Relaxed structures: Fm-3m CaO(100) on Pnna GeAsSe(001)

9 cells of CaO(100) on 2 of GeAsSe(001), with [01-1] along [100]; the film is strained by +0.2% and +0.1% in the plane and +0.2% along its normal. The learned potential PET-MAD placed the film on the substrate, for up to three pairs of terminations. DFT then relaxed up to 6 Å on each side of the interface, with the rest of the substrate held and the rest of the film rigid, and the same atoms of each slab alone.

The strained slab of Fm-3m CaO(100) alone (72 Ca and 72 O atoms), relaxed in r2SCAN+rVV10:
144
Lattice="10.1823 0 0 0 10.1889 0 0 0 30.24" pbc="T T F"
O 0.728 1.564 6.797
O 4.122 1.564 6.797
O 7.516 1.564 6.797
Ca 2.425 3.262 6.776
Ca 5.819 3.262 6.776
Ca 9.213 3.262 6.776
O 0.728 4.96 6.797
O 4.122 4.96 6.797
O 7.516 4.96 6.797
Ca 2.425 6.659 6.776
Ca 5.819 6.659 6.776
Ca 9.213 6.659 6.776
O 0.728 8.357 6.797
O 4.122 8.357 6.797
O 7.516 8.357 6.797
Ca 2.425 10.055 6.776
Ca 5.819 10.055 6.776
Ca 9.213 10.055 6.776
Ca 0.728 1.564 9.134
Ca 4.122 1.564 9.134
Ca 7.516 1.564 9.134
O 2.425 3.263 9.124
O 5.819 3.263 9.124
O 9.213 3.263 9.124
Ca 0.728 4.961 9.134
Ca 4.122 4.961 9.134
Ca 7.516 4.961 9.134
O 2.425 6.659 9.124
O 5.819 6.659 9.124
O 9.213 6.659 9.124
Ca 0.728 8.357 9.134
Ca 4.122 8.357 9.134
Ca 7.516 8.357 9.134
O 2.425 10.055 9.124
O 5.819 10.055 9.124
O 9.213 10.055 9.124
O 0.728 1.565 11.52
O 4.122 1.565 11.52
O 7.516 1.565 11.52
Ca 2.425 3.263 11.52
Ca 5.819 3.263 11.52
Ca 9.213 3.263 11.52
O 0.728 4.961 11.52
O 4.122 4.961 11.52
O 7.516 4.961 11.52
Ca 2.425 6.66 11.52
Ca 5.819 6.66 11.52
Ca 9.213 6.66 11.52
O 0.728 8.358 11.52
O 4.122 8.358 11.52
O 7.516 8.358 11.52
Ca 2.425 10.056 11.52
Ca 5.819 10.056 11.52
Ca 9.213 10.056 11.52
Ca 0.728 1.565 13.92
Ca 4.122 1.565 13.92
Ca 7.516 1.565 13.92
O 2.425 3.263 13.92
O 5.819 3.263 13.92
O 9.213 3.263 13.92
Ca 0.728 4.961 13.92
Ca 4.122 4.961 13.92
Ca 7.516 4.961 13.92
O 2.425 6.66 13.92
O 5.819 6.66 13.92
O 9.213 6.66 13.92
Ca 0.728 8.358 13.92
Ca 4.122 8.358 13.92
Ca 7.516 8.358 13.92
O 2.425 10.056 13.92
O 5.819 10.056 13.92
O 9.213 10.056 13.92
O 0.728 1.565 16.321
O 4.122 1.565 16.321
O 7.516 1.565 16.321
Ca 2.425 3.263 16.321
Ca 5.819 3.263 16.321
Ca 9.213 3.263 16.321
O 0.728 4.961 16.321
O 4.122 4.961 16.321
O 7.516 4.961 16.321
Ca 2.425 6.66 16.321
Ca 5.819 6.66 16.321
Ca 9.213 6.66 16.321
O 0.728 8.358 16.321
O 4.122 8.358 16.321
O 7.516 8.358 16.321
Ca 2.425 10.056 16.321
Ca 5.819 10.056 16.321
Ca 9.213 10.056 16.321
Ca 0.728 1.565 18.721
Ca 4.122 1.565 18.721
Ca 7.516 1.565 18.721
O 2.425 3.263 18.721
O 5.819 3.263 18.721
O 9.213 3.263 18.721
Ca 0.728 4.961 18.721
Ca 4.122 4.961 18.721
Ca 7.516 4.961 18.721
O 2.425 6.66 18.721
O 5.819 6.66 18.721
O 9.213 6.66 18.721
Ca 0.728 8.358 18.721
Ca 4.122 8.358 18.721
Ca 7.516 8.358 18.721
O 2.425 10.056 18.721
O 5.819 10.056 18.721
O 9.213 10.056 18.721
O 0.727 1.565 21.101
O 4.121 1.565 21.101
O 7.515 1.565 21.101
Ca 2.426 3.262 21.111
Ca 5.82 3.262 21.111
Ca 9.214 3.262 21.111
O 0.727 4.961 21.101
O 4.121 4.961 21.101
O 7.515 4.961 21.101
Ca 2.426 6.659 21.111
Ca 5.82 6.659 21.111
Ca 9.214 6.659 21.111
O 0.727 8.357 21.101
O 4.121 8.357 21.101
O 7.515 8.357 21.101
Ca 2.426 10.055 21.111
Ca 5.82 10.055 21.111
Ca 9.214 10.055 21.111
O 2.424 3.26 23.444
O 5.819 3.26 23.444
O 9.213 3.26 23.444
O 2.424 6.657 23.444
O 5.819 6.657 23.444
O 9.213 6.657 23.444
O 2.424 10.053 23.444
O 5.819 10.053 23.444
O 9.213 10.053 23.444
Ca 0.729 1.562 23.474
Ca 4.123 1.562 23.474
Ca 7.517 1.562 23.474
Ca 0.729 4.958 23.474
Ca 4.123 4.958 23.474
Ca 7.517 4.958 23.474
Ca 0.729 8.355 23.474
Ca 4.123 8.355 23.474
Ca 7.517 8.355 23.474
